Relaxed structures from a DFT study of one Ne atom in organosilicate glass (SiCOH) with one methyl group to three Si (modelled as Si30C10O55H30)

They can include metastable forms, forms that only their symmetry keeps from distorting, and reference structures, such as a clean host or a free molecule. Many lattices were held, and may come from another functional. Learned potentials proposed many of the starting structures, and made any amorphous part.

A cell of the film with one added Ne (10 C, 30 H, 1 Ne, 55 O and 30 Si atoms), relaxed in r2SCAN+rVV10:
126
Lattice="12.0068 0.1741 -0.2064 0.1736 11.9403 -0.0098 -0.2065 -0.0116 12.2432" pbc="T T T"
H 2.777 0.511 0.04
O 8.918 1.959 -0.002
C 11.232 0.306 0.114
H 2.781 9.409 0.069
O 6.756 3.469 0.238
O 8.797 8.659 0.178
O 8.736 11.284 0.249
H 11.872 1.163 0.343
Si 8.349 3.41 0.434
O 6.509 9.979 0.376
Si 3.11 4.962 0.496
H 11.828 11.359 0.588
Si 9.51 0.597 0.659
Si 8.059 9.94 0.832
Si 5.053 9.528 0.926
O 3.526 6.271 1.337
O 2.476 3.884 1.526
O 5.31 8.124 1.709
O 8.703 3.71 1.969
O 4.572 10.608 2.054
O 9.42 0.744 2.283
H 1.639 0.933 2.291
O 4.38 2.258 2.299
Si 4.529 6.912 2.416
O 8.227 9.846 2.443
O 6.817 1.225 2.737
Si 2.951 2.941 2.752
O 5.631 5.831 2.902
Ne 0.904 6.337 2.998
H 11.587 8.994 2.976
C 1.675 1.668 3.102
H 0.677 2.105 3.207
Si 8.301 1.018 3.411
Si 5.386 1.609 3.389
H 11.294 4.146 3.379
H 0.527 10.275 3.55
Si 8.873 3.844 3.573
H 10.463 5.674 3.662
O 3.677 7.442 3.682
C 11.775 9.761 3.734
Si 4.794 10.715 3.654
H 10.852 10.332 3.877
O 4.643 0.33 4.045
H 1.911 1.137 4.03
C 10.488 4.617 3.95
Si 7.815 10.176 3.971
O 3.287 3.821 4.106
O 6.205 10.055 4.108
O 8.715 2.345 4.22
O 7.652 4.701 4.172
Si 6.395 5.666 4.324
O 3.59 9.98 4.435
O 8.357 11.659 4.363
O 5.571 2.64 4.623
O 6.945 7.085 4.821
H 11.083 2.107 4.895
Si 3.373 8.439 4.915
H 10.742 4.57 5.011
O 8.481 9.157 5.029
H 11.807 0.498 5.054
Si 4.491 3.709 5.205
O 5.306 5.093 5.391
O 1.852 8.259 5.382
Si 0.345 8.844 5.517
C 11.224 1.265 5.573
O 11.439 7.741 5.743
H 10.241 0.844 5.801
Si 7.824 7.93 5.868
O 4.365 8.124 6.134
O 9.018 7.074 6.532
O 3.927 3.252 6.64
O 0.32 9.981 6.692
O 1.557 2.19 6.94
Si 10.588 7.046 6.918
O 6.835 8.446 7.027
O 3.687 0.631 7.084
O 11.026 5.494 7.126
Si 0.088 1.586 7.304
Si 3.095 2.115 7.418
Si 5.261 8.634 7.386
O 5.057 10.241 7.606
O 11.306 2.937 7.914
O 2.51 10.514 8.073
Si 0.896 10.619 8.061
Si 3.937 11.288 8.073
O 0.279 0.237 8.235
O 10.826 7.876 8.289
Si 11.175 4.472 8.386
H 4.812 6.579 8.576
H 8.239 9.3 8.705
C 4.758 7.639 8.841
O 3.204 2.339 9.02
H 5.295 4.334 9.021
H 3.716 7.861 9.099
O 9.864 4.657 9.337
O 0.337 9.755 9.311
H 6.905 3.72 9.411
O 0.474 4.75 9.461
Si 11.642 8.541 9.526
O 4.26 11.862 9.56
H 5.379 7.801 9.726
C 6.063 4.303 9.801
C 8.013 9.491 9.755
H 6.935 9.378 9.896
H 6.418 5.322 9.982
H 8.256 10.536 9.974
O 0.745 7.293 10.24
Si 3.641 1.346 10.258
O 8.841 6.825 10.525
Si 9.652 5.443 10.749
Si 0.552 5.754 10.742
O 10.584 8.826 10.708
H 1.427 0.533 10.924
Si 9.004 8.416 10.859
O 4.907 2.005 11.016
H 3.644 10.163 11.12
Si 5.407 3.524 11.332
O 11.141 5.787 11.326
H 3.662 8.405 11.345
H 11.23 12.069 11.265
C 2.241 1.078 11.412
O 1.77 5.362 11.684
H 1.843 2.033 11.772
O 8.847 4.52 11.766
O 4.156 4.366 11.934
C 3.573 9.363 11.863

A cell of the film with one added Ne (10 C, 30 H, 1 Ne, 55 O and 30 Si atoms), relaxed in r2SCAN+rVV10:
126
Lattice="12.0068 0.1741 -0.2064 0.1736 11.9403 -0.0098 -0.2065 -0.0116 12.2432" pbc="T T T"
O 8.953 1.964 0.025
H 2.812 0.523 0.077
H 2.8 9.444 0.08
C 11.255 0.296 0.159
O 8.821 8.669 0.215
O 6.78 3.461 0.253
O 8.75 11.295 0.284
H 11.897 1.152 0.382
O 6.528 9.983 0.404
Si 8.372 3.411 0.458
Si 3.127 4.968 0.516
H 11.844 11.351 0.643
Si 9.532 0.601 0.695
Si 8.077 9.949 0.867
Si 5.069 9.541 0.95
O 3.544 6.286 1.342
O 2.487 3.906 1.56
O 5.316 8.143 1.746
O 8.717 3.715 1.994
O 4.589 10.632 2.07
O 9.434 0.755 2.318
H 1.663 0.946 2.312
O 4.394 2.28 2.326
Si 4.531 6.925 2.437
O 8.24 9.856 2.478
O 6.83 1.241 2.765
Si 2.964 2.959 2.782
O 5.63 5.843 2.931
H 11.556 9.018 3.009
C 1.69 1.68 3.125
H 0.69 2.111 3.225
Si 8.313 1.033 3.442
Si 5.398 1.624 3.415
H 11.306 4.148 3.406
Si 8.884 3.858 3.598
H 0.508 10.294 3.573
H 10.486 5.685 3.67
O 3.663 7.447 3.696
Si 4.802 10.732 3.671
C 11.755 9.785 3.765
H 10.838 10.361 3.917
C 10.502 4.63 3.971
Si 7.822 10.192 4.004
O 4.648 0.347 4.066
H 1.925 1.148 4.053
O 3.297 3.832 4.141
O 6.211 10.074 4.134
O 8.728 2.361 4.25
O 7.66 4.715 4.188
Si 6.402 5.679 4.348
O 3.595 9.991 4.441
O 8.366 11.674 4.395
O 5.585 2.653 4.65
O 6.955 7.099 4.839
H 11.099 2.117 4.916
Si 3.367 8.452 4.925
H 10.754 4.592 5.032
H 11.833 0.513 5.073
O 8.48 9.175 5.07
Si 4.504 3.719 5.236
O 5.318 5.106 5.421
O 1.845 8.286 5.39
Si 0.338 8.864 5.54
C 11.243 1.275 5.592
H 10.263 0.846 5.817
O 11.441 7.756 5.771
Si 7.824 7.941 5.898
O 4.359 8.133 6.144
O 9.021 7.088 6.563
O 3.945 3.257 6.672
O 0.317 9.997 6.72
Si 10.592 7.059 6.945
O 1.567 2.207 6.969
O 3.69 0.638 7.107
O 11.03 5.506 7.148
Ne 2.282 5.776 7.054
O 6.826 8.438 7.056
Si 0.099 1.598 7.328
Si 3.105 2.123 7.446
Si 5.25 8.635 7.403
O 5.057 10.243 7.623
O 11.312 2.948 7.933
O 2.512 10.522 8.094
Si 0.9 10.631 8.087
Si 3.941 11.294 8.093
O 0.288 0.251 8.262
O 10.835 7.884 8.318
Si 11.185 4.482 8.406
H 4.792 6.581 8.592
H 8.239 9.275 8.738
C 4.735 7.642 8.855
O 3.215 2.343 9.049
H 5.299 4.349 9.05
H 3.692 7.863 9.107
O 0.345 9.765 9.338
H 6.915 3.744 9.43
O 9.878 4.667 9.363
O 0.489 4.758 9.474
Si 11.656 8.547 9.553
O 4.268 11.864 9.581
H 5.352 7.806 9.742
C 6.07 4.318 9.827
C 8.028 9.488 9.787
H 6.951 9.386 9.944
H 6.418 5.338 10.015
H 8.282 10.535 9.984
Si 3.658 1.348 10.283
O 0.764 7.298 10.258
O 8.86 6.83 10.564
O 10.604 8.829 10.741
Si 9.673 5.449 10.778
Si 0.573 5.758 10.758
Si 9.024 8.421 10.896
H 1.452 0.527 10.97
O 4.931 2.003 11.033
H 3.684 10.158 11.126
O 11.165 5.79 11.349
H 11.256 12.048 11.312
C 2.266 1.081 11.447
Si 5.426 3.523 11.355
H 3.67 8.404 11.382
O 1.794 5.359 11.692
H 1.865 2.036 11.803
O 8.872 4.523 11.795
C 3.594 9.373 11.882
O 4.174 4.356 11.969

A cell of the film with one added Ne (10 C, 30 H, 1 Ne, 55 O and 30 Si atoms), relaxed in r2SCAN+rVV10:
126
Lattice="12.0068 0.1741 -0.2064 0.1736 11.9403 -0.0098 -0.2065 -0.0116 12.2432" pbc="T T T"
Ne 6.589 6.575 -0.1
H 2.749 0.497 0.04
O 8.948 1.972 -0.043
C 11.18 0.212 0.103
H 2.739 9.436 0.085
O 6.754 3.434 0.188
O 8.841 8.695 0.166
O 8.633 11.321 0.235
H 11.857 1.037 0.341
O 6.488 9.879 0.334
Si 8.346 3.409 0.396
Si 3.104 4.953 0.48
Si 9.469 0.59 0.634
H 11.724 11.245 0.581
Si 8.031 9.938 0.81
Si 5.02 9.54 0.928
O 3.522 6.278 1.297
O 2.466 3.899 1.532
O 5.204 8.189 1.813
O 8.68 3.706 1.937
O 4.622 10.703 2.007
O 9.381 0.755 2.256
H 1.616 0.954 2.294
O 4.356 2.266 2.321
Si 4.463 6.909 2.435
O 8.193 9.853 2.422
O 6.782 1.229 2.76
Si 2.929 2.957 2.763
O 5.597 5.849 2.897
H 11.593 8.994 2.949
C 1.646 1.688 3.106
H 0.649 2.125 3.205
H 11.271 4.162 3.338
Si 8.279 1.027 3.4
Si 5.352 1.609 3.417
Si 8.852 3.852 3.539
H 0.516 10.285 3.53
H 10.44 5.691 3.612
Si 4.785 10.726 3.62
O 3.573 7.353 3.709
C 11.76 9.769 3.705
H 10.832 10.334 3.826
C 10.465 4.636 3.908
H 1.877 1.156 4.034
Si 7.8 10.185 3.955
O 4.602 0.329 4.067
O 3.263 3.837 4.117
O 7.623 4.701 4.133
O 6.191 10.076 4.104
O 8.707 2.357 4.198
Si 6.375 5.673 4.311
O 3.569 9.937 4.322
O 8.359 11.662 4.348
O 5.534 2.636 4.655
O 6.938 7.086 4.81
H 11.059 2.115 4.883
Si 3.333 8.428 4.891
H 11.787 0.508 5.033
H 10.722 4.596 4.969
O 8.468 9.16 5.008
Si 4.465 3.726 5.219
O 5.296 5.103 5.39
O 1.824 8.304 5.407
Si 0.307 8.865 5.502
C 11.204 1.271 5.556
O 11.406 7.754 5.716
H 10.222 0.846 5.784
Si 7.808 7.942 5.856
O 4.352 8.153 6.098
O 8.998 7.093 6.538
O 3.891 3.297 6.66
O 0.247 10.005 6.674
O 1.532 2.2 6.928
Si 10.573 7.056 6.902
O 6.815 8.467 7.006
O 3.683 0.67 7.072
O 11.007 5.501 7.098
Si 0.063 1.593 7.29
Si 3.066 2.14 7.42
Si 5.24 8.662 7.357
O 5.041 10.27 7.572
O 11.276 2.944 7.893
O 2.485 10.531 7.979
Si 0.872 10.632 8.027
Si 3.91 11.307 8.035
O 0.255 0.247 8.226
O 10.839 7.877 8.273
Si 11.157 4.481 8.361
H 4.788 6.614 8.57
H 8.256 9.302 8.687
C 4.73 7.678 8.819
O 3.156 2.341 9.026
H 5.23 4.302 8.994
H 3.688 7.901 9.073
H 6.84 3.667 9.349
O 9.851 4.674 9.315
O 0.363 9.751 9.287
O 0.463 4.753 9.428
Si 11.662 8.541 9.506
O 4.193 11.85 9.542
H 5.349 7.855 9.703
C 8.034 9.506 9.735
C 6.015 4.263 9.757
H 6.389 5.277 9.922
H 6.957 9.389 9.881
H 8.273 10.554 9.941
O 0.757 7.286 10.225
Si 3.594 1.333 10.253
O 8.855 6.849 10.512
Si 9.648 5.457 10.731
Si 0.552 5.745 10.718
O 10.61 8.84 10.689
Si 9.029 8.439 10.844
H 1.382 0.531 10.938
O 4.875 1.974 11.003
H 3.613 10.133 11.111
Si 5.386 3.493 11.304
O 11.142 5.783 11.306
H 11.183 11.974 11.254
C 2.205 1.069 11.419
H 3.599 8.383 11.39
O 8.828 4.541 11.742
O 1.768 5.336 11.655
H 1.816 2.025 11.789
O 4.149 4.339 11.931
C 3.529 9.359 11.879

A cell of the film with one added Ne (10 C, 30 H, 1 Ne, 55 O and 30 Si atoms), relaxed in r2SCAN+rVV10:
126
Lattice="11.9281 0.253 0.5191 0.2599 12.0237 -0.0703 0.5195 -0.0606 11.5323" pbc="T T T"
O 7.948 9.696 0.283
O 10.495 1.765 0.447
Si 4.703 11.122 0.395
O 6.223 11.685 0.375
C 0.613 9.739 0.465
O 1.027 1.057 0.629
H 11.843 10.745 0.602
H 12.1 9.003 0.819
O 3.472 0.212 1.079
Si 9.077 5.814 1.247
O 5.126 7.228 1.199
O 8.575 7.351 1.162
O 4.304 3.021 1.345
O 4.617 9.789 1.291
O 12.015 3.747 1.399
H 6.908 4.714 1.5
Si 12.001 5.356 1.624
Si 8.176 8.832 1.632
Si 2.076 0.621 1.776
O 10.505 5.805 2.039
H 8.222 3.689 2.091
C 7.851 4.719 2.056
Si 5.233 8.548 2.123
H 10.021 0.55 2.323
O 1.087 5.509 2.272
Si 0.977 9.976 2.253
O 6.79 8.803 2.478
O 9.332 9.494 2.521
O 1.724 11.41 2.535
O 2.391 1.862 2.763
Si 3.667 2.878 2.831
O 1.938 8.788 2.774
H 8.388 0.478 2.973
H 7.639 5.044 3.08
C 9.437 0.267 3.201
H 6.144 11.479 3.23
O 3.158 4.308 3.354
O 4.42 8.306 3.483
Si 9.97 10.537 3.592
Si 1.876 5.26 3.675
O 11.562 10.216 3.685
H 4.459 11.275 3.741
O 4.798 2.31 3.811
H 9.742 0.909 4.036
Si 2.863 8.22 3.981
C 5.466 11.529 4.089
O 2.46 6.669 4.217
H 0.431 3.512 4.608
H 7.605 1.737 4.69
H 5.779 10.762 4.806
Si 5.241 1.186 4.916
C 0.798 4.488 4.946
O 9.319 10.244 5.043
H 5.405 6.442 5.083
H 4.473 4.959 5.324
H 2.754 10.27 5.309
H 6.238 4.901 5.352
C 6.91 1.673 5.532
C 2.726 9.196 5.526
H 0.393 0.503 5.636
C 5.367 5.5 5.641
H 11.861 5.371 5.696
H 1.355 4.331 5.877
H 6.895 2.654 6.014
H 11.63 8.613 6.027
O 4.119 1.227 6.124
H 1.816 8.986 6.094
H 3.58 8.969 6.171
H 7.319 0.955 6.251
H 10.256 7.62 6.528
Si 9.696 9.985 6.596
C 0.461 0.587 6.727
C 10.814 8.536 6.753
H 0.883 1.564 6.968
H 1.419 11.844 7.009
O 8.268 9.702 7.318
O 10.304 11.331 7.258
Si 5.395 5.787 7.441
Si 3.965 1.309 7.716
O 9.781 1.921 7.741
H 11.243 8.427 7.753
O 6.847 6.413 7.867
O 4.22 6.817 7.917
Si 10.737 0.602 7.994
O 2.836 2.408 8.098
O 5.869 10.439 8.053
O 5.202 4.389 8.279
O 3.741 11.908 8.262
O 5.379 1.757 8.389
O 7.575 3.268 8.379
Si 7.319 9.943 8.572
O 3.534 9.283 8.651
Si 9.111 2.971 8.771
O 9.952 4.355 8.776
Si 6.052 3.146 8.887
Si 4.463 10.592 8.852
O 1.984 4.678 9.061
Si 3.526 7.718 9.067
O 9.037 6.771 9.301
Si 7.443 6.994 9.253
O 1.982 7.275 9.275
Si 2.311 3.143 9.428
O 7.101 8.561 9.381
O 11.614 6.27 9.526
O 10.792 0.407 9.631
O 7.947 11.013 9.617
Si 10.13 5.656 9.724
Si 1.164 5.939 9.666
O 0.962 2.43 9.979
Ne 10.848 9.307 10.093
O 9.117 2.328 10.26
O 4.752 10.741 10.425
O 5.988 3.185 10.511
O 6.695 6.266 10.498
O 4.35 7.554 10.455
O 3.377 3.005 10.641
Si 10.008 1.12 10.861
Si 8.116 11.092 11.228
O 9.908 5.228 11.263
O 1.044 5.791 11.27
Si 5.305 6.555 11.294
Si 4.691 3.569 11.405
H 2.047 9.734 11.394
O 4.524 5.168 11.504
O 9.314 12.107 11.571
Si 12.491 2.346 12.038

A cell of the film with one added Ne (10 C, 30 H, 1 Ne, 55 O and 30 Si atoms), relaxed in r2SCAN+rVV10:
126
Lattice="11.9281 0.253 0.5191 0.2599 12.0237 -0.0703 0.5195 -0.0606 11.5323" pbc="T T T"
O 10.496 1.76 0.448
Si 4.695 11.114 0.395
O 6.225 11.648 0.387
C 0.609 9.724 0.462
O 1.032 1.056 0.619
H 11.843 10.733 0.6
H 12.089 8.99 0.822
O 3.478 0.213 1.083
O 5.133 7.223 1.193
O 8.556 7.335 1.173
O 4.289 3.026 1.341
Si 9.075 5.803 1.25
O 4.584 9.776 1.281
O 12.016 3.745 1.394
H 6.917 4.683 1.496
Si 12.001 5.354 1.621
Si 8.183 8.828 1.623
Si 2.075 0.619 1.77
O 10.506 5.803 2.038
H 8.239 3.665 2.083
C 7.859 4.692 2.053
Si 5.228 8.547 2.11
Si 0.982 9.965 2.248
H 10.008 0.529 2.334
O 1.088 5.508 2.27
O 6.784 8.835 2.446
O 9.339 9.469 2.528
O 1.721 11.404 2.523
O 2.384 1.858 2.762
Si 3.659 2.875 2.828
O 1.951 8.785 2.769
H 8.38 0.445 2.995
H 7.642 5.01 3.078
C 9.433 0.24 3.216
H 6.14 11.474 3.228
O 3.151 4.301 3.363
O 4.431 8.296 3.479
Si 9.978 10.51 3.6
Si 1.872 5.26 3.675
O 11.572 10.198 3.687
H 4.455 11.27 3.741
O 4.795 2.305 3.8
Si 2.873 8.215 3.978
H 9.738 0.883 4.05
C 5.462 11.526 4.088
O 2.463 6.667 4.216
H 0.42 3.519 4.609
H 7.598 1.747 4.685
Ne 8.15 7.276 4.743
H 5.777 10.76 4.805
Si 5.236 1.185 4.91
C 0.781 4.498 4.943
H 5.392 6.447 5.074
O 9.335 10.2 5.05
H 4.488 4.949 5.325
H 6.254 4.923 5.345
H 2.763 10.268 5.305
C 6.903 1.676 5.527
C 2.746 9.194 5.523
H 0.386 0.483 5.634
C 5.374 5.507 5.636
H 11.84 5.382 5.674
H 1.326 4.352 5.883
H 6.884 2.655 6.013
O 4.112 1.229 6.117
H 1.844 8.977 6.102
H 7.317 0.958 6.244
H 11.668 8.636 6.154
H 3.608 8.972 6.158
Si 9.688 9.99 6.614
C 0.453 0.569 6.725
H 10.303 7.632 6.659
C 10.831 8.571 6.856
H 0.891 1.541 6.964
H 1.398 11.817 7.011
O 10.259 11.366 7.245
O 8.252 9.699 7.317
Si 5.404 5.797 7.436
Si 3.957 1.315 7.708
O 9.792 1.95 7.739
O 6.858 6.421 7.86
O 4.23 6.83 7.913
H 11.229 8.522 7.874
Si 10.724 0.614 7.99
O 2.827 2.414 8.087
O 5.859 10.449 8.051
O 5.206 4.4 8.275
O 3.732 11.916 8.258
O 5.371 1.766 8.38
O 7.572 3.27 8.379
Si 7.306 9.947 8.572
O 3.528 9.289 8.651
Si 9.112 2.992 8.77
O 9.939 4.382 8.77
Si 4.454 10.601 8.85
Si 6.048 3.152 8.883
O 1.972 4.679 9.052
Si 3.529 7.724 9.065
O 9.035 6.795 9.317
Si 7.44 7.003 9.252
O 1.987 7.275 9.272
Si 2.301 3.145 9.42
O 7.082 8.567 9.384
O 11.61 6.288 9.531
O 10.775 0.409 9.626
O 7.94 11.015 9.616
Si 10.126 5.674 9.728
Si 1.162 5.943 9.664
O 0.955 2.429 9.972
O 9.126 2.351 10.26
O 4.745 10.754 10.422
O 5.978 3.186 10.507
O 6.689 6.262 10.488
O 4.35 7.56 10.454
O 3.368 3.008 10.632
Si 10.002 1.131 10.86
Si 8.122 11.086 11.226
O 9.909 5.23 11.263
O 1.047 5.79 11.268
Si 5.302 6.554 11.289
Si 4.68 3.572 11.399
H 2.041 9.711 11.387
O 4.516 5.171 11.497
O 9.296 12.128 11.568
O 8.519 9.633 11.798
Si 12.491 2.344 12.033

A cell of the film with one added Ne (10 C, 30 H, 1 Ne, 55 O and 30 Si atoms), relaxed in r2SCAN+rVV10:
126
Lattice="11.9281 0.253 0.5191 0.2599 12.0237 -0.0703 0.5195 -0.0606 11.5323" pbc="T T T"
Si 4.701 11.119 0.395
O 6.228 11.662 0.4
C 0.609 9.73 0.457
O 1.029 1.063 0.626
H 11.868 10.76 0.589
H 12.057 9.011 0.82
O 3.473 0.214 1.073
Si 9.074 5.814 1.238
O 5.157 7.231 1.176
O 8.563 7.348 1.162
O 4.298 3.024 1.348
O 4.59 9.78 1.28
O 12.02 3.753 1.397
H 6.913 4.697 1.486
Si 12.001 5.363 1.62
Si 8.187 8.838 1.621
Si 2.076 0.62 1.771
C 7.854 4.71 2.044
O 10.503 5.808 2.029
H 8.232 3.682 2.082
Si 5.237 8.549 2.103
Si 0.985 9.966 2.243
H 10.051 0.531 2.334
O 1.083 5.518 2.272
O 6.79 8.84 2.448
O 9.342 9.481 2.524
O 1.724 11.405 2.523
O 2.393 1.854 2.767
Si 3.663 2.877 2.833
O 1.956 8.785 2.761
H 8.413 0.465 2.969
H 7.637 5.035 3.067
C 9.459 0.25 3.207
H 6.124 11.427 3.266
O 3.147 4.304 3.357
O 4.432 8.282 3.464
Si 9.986 10.518 3.597
Si 1.871 5.263 3.675
O 11.577 10.194 3.685
H 4.406 11.307 3.693
O 4.8 2.314 3.811
H 9.759 0.891 4.045
Si 2.877 8.215 3.97
C 5.406 11.52 4.088
O 2.46 6.67 4.218
H 0.415 3.523 4.605
H 7.606 1.643 4.693
H 5.647 10.748 4.827
Si 5.222 1.177 4.911
C 0.783 4.498 4.943
H 5.286 6.335 5.045
O 9.341 10.216 5.047
H 2.885 10.264 5.307
H 4.446 4.824 5.406
H 6.209 4.856 5.359
Ne 6.661 8.419 5.43
C 6.902 1.615 5.53
C 2.765 9.195 5.514
H 0.406 0.53 5.639
C 5.323 5.428 5.654
H 11.847 5.385 5.685
H 1.334 4.343 5.878
H 6.92 2.601 6.002
O 4.105 1.24 6.122
H 1.823 9.053 6.051
H 11.677 8.62 6.153
H 3.577 8.896 6.182
H 7.281 0.891 6.26
H 10.28 7.635 6.605
Si 9.711 10.001 6.608
C 0.471 0.621 6.73
C 10.824 8.557 6.836
H 0.887 1.602 6.965
H 1.433 11.884 7.017
O 10.32 11.364 7.231
O 8.28 9.742 7.328
Si 5.39 5.785 7.441
Si 3.962 1.321 7.714
O 9.784 1.943 7.734
O 6.846 6.421 7.841
O 4.222 6.829 7.906
H 11.199 8.475 7.861
Si 10.744 0.628 7.987
O 5.867 10.453 8.04
O 2.837 2.422 8.098
O 5.203 4.406 8.314
O 3.74 11.919 8.262
O 5.379 1.769 8.38
O 7.573 3.278 8.377
Si 7.316 9.961 8.571
O 3.538 9.292 8.651
Si 9.113 2.991 8.764
O 9.951 4.375 8.763
Si 4.465 10.603 8.847
Si 6.053 3.152 8.894
O 1.983 4.688 9.059
Si 3.531 7.726 9.062
Si 7.444 7.003 9.227
O 9.04 6.789 9.281
O 1.987 7.284 9.273
Si 2.311 3.154 9.429
O 7.097 8.57 9.364
O 11.616 6.287 9.524
O 10.784 0.419 9.624
O 7.93 11.03 9.624
Si 10.13 5.674 9.713
Si 1.165 5.951 9.664
O 0.963 2.439 9.976
O 9.125 2.353 10.255
O 4.358 7.554 10.446
O 4.767 10.753 10.417
O 5.991 3.17 10.518
O 6.702 6.265 10.469
O 3.377 3.014 10.642
Si 10.007 1.138 10.857
Si 8.121 11.1 11.232
O 9.903 5.242 11.25
O 1.047 5.799 11.268
Si 5.319 6.554 11.277
Si 4.694 3.569 11.406
H 2.044 9.685 11.385
Si 0.566 2.1 11.516
O 4.54 5.169 11.501
O 9.303 12.135 11.568
O 8.516 9.644 11.797
O 11.016 1.713 11.977

A cell of the film with one added Ne (10 C, 30 H, 1 Ne, 55 O and 30 Si atoms), relaxed in r2SCAN+rVV10:
126
Lattice="11.9281 0.253 0.5191 0.2599 12.0237 -0.0703 0.5195 -0.0606 11.5323" pbc="T T T"
O 6.212 11.665 0.326
C 0.616 9.7 0.429
Si 4.692 11.112 0.379
O 1.041 1.048 0.595
H 11.859 10.719 0.568
H 12.083 8.972 0.787
O 3.483 0.21 1.085
O 5.096 7.216 1.201
O 8.646 7.386 1.157
O 4.235 3.046 1.346
Si 9.126 5.846 1.272
O 4.619 9.781 1.278
O 12.016 3.733 1.381
H 6.981 4.701 1.584
Si 12.044 5.343 1.603
Si 8.188 8.856 1.598
Ne 6.889 1.943 1.651
Si 2.069 0.605 1.757
O 10.567 5.829 2.04
Si 5.237 8.541 2.111
C 7.907 4.809 2.158
O 1.158 5.481 2.232
Si 0.988 9.937 2.216
H 8.314 3.809 2.333
H 10.111 0.589 2.381
O 6.801 8.79 2.439
O 9.313 9.581 2.472
O 1.711 11.384 2.495
O 1.97 8.766 2.735
O 2.361 1.838 2.762
Si 3.637 2.853 2.842
H 8.485 0.539 3.048
H 7.657 5.252 3.128
H 6.19 11.449 3.242
C 9.531 0.297 3.259
O 3.143 4.26 3.435
O 4.443 8.312 3.485
Si 10.002 10.543 3.583
Si 1.879 5.256 3.676
O 11.579 10.152 3.656
H 4.502 11.226 3.732
O 4.788 2.256 3.78
Si 2.88 8.214 3.962
H 9.859 0.906 4.11
C 5.501 11.495 4.093
O 2.483 6.662 4.204
H 0.356 3.571 4.599
H 7.607 1.752 4.693
H 5.814 10.733 4.817
Si 5.246 1.158 4.905
C 0.721 4.554 4.918
O 9.343 10.204 5.019
H 5.435 6.43 5.088
H 4.505 4.944 5.313
H 2.732 10.273 5.274
H 6.27 4.891 5.36
C 6.904 1.671 5.528
C 2.721 9.201 5.499
H 0.366 0.487 5.611
C 5.394 5.486 5.642
H 11.784 5.46 5.589
H 1.222 4.428 5.884
H 6.87 2.649 6.016
O 4.12 1.201 6.111
H 1.815 8.979 6.069
H 3.578 8.992 6.145
H 7.321 0.957 6.248
H 11.647 8.629 6.154
H 10.269 7.638 6.648
Si 9.674 9.999 6.589
C 0.441 0.572 6.701
C 10.803 8.574 6.848
H 0.88 1.543 6.938
H 1.389 11.819 6.981
O 10.248 11.372 7.226
O 8.223 9.722 7.267
Si 5.407 5.774 7.442
Si 3.95 1.298 7.699
O 9.784 1.952 7.743
O 6.862 6.388 7.875
O 4.238 6.816 7.908
H 11.191 8.522 7.87
Si 10.717 0.615 7.977
O 5.842 10.458 8.047
O 2.82 2.401 8.066
O 5.193 4.383 8.288
O 3.71 11.907 8.254
O 5.358 1.748 8.385
O 7.557 3.251 8.396
Si 7.297 9.952 8.54
O 3.519 9.277 8.625
Si 9.099 2.979 8.785
O 9.919 4.372 8.799
Si 4.434 10.592 8.842
Si 6.033 3.132 8.896
O 1.96 4.666 9.007
Si 3.525 7.715 9.048
O 1.984 7.262 9.243
O 9.032 6.791 9.338
Si 7.437 7.001 9.256
O 7.08 8.568 9.345
Si 2.289 3.137 9.393
O 11.602 6.278 9.534
O 10.777 0.399 9.612
Si 1.164 5.93 9.639
O 7.949 11.017 9.576
Si 10.119 5.667 9.749
O 0.944 2.424 9.952
O 9.112 2.322 10.268
O 4.34 7.567 10.444
O 4.705 10.734 10.42
O 5.958 3.166 10.521
O 6.686 6.284 10.505
O 3.349 3.011 10.613
Si 10.005 1.107 10.854
O 1.082 5.766 11.243
Si 8.111 11.082 11.188
O 9.918 5.23 11.291
Si 5.285 6.56 11.286
Si 4.653 3.573 11.395
H 2.05 9.677 11.357
Si 0.564 2.081 11.496
O 4.5 5.173 11.472
O 9.309 12.088 11.555
O 8.458 9.617 11.759
O 11.02 1.68 11.97
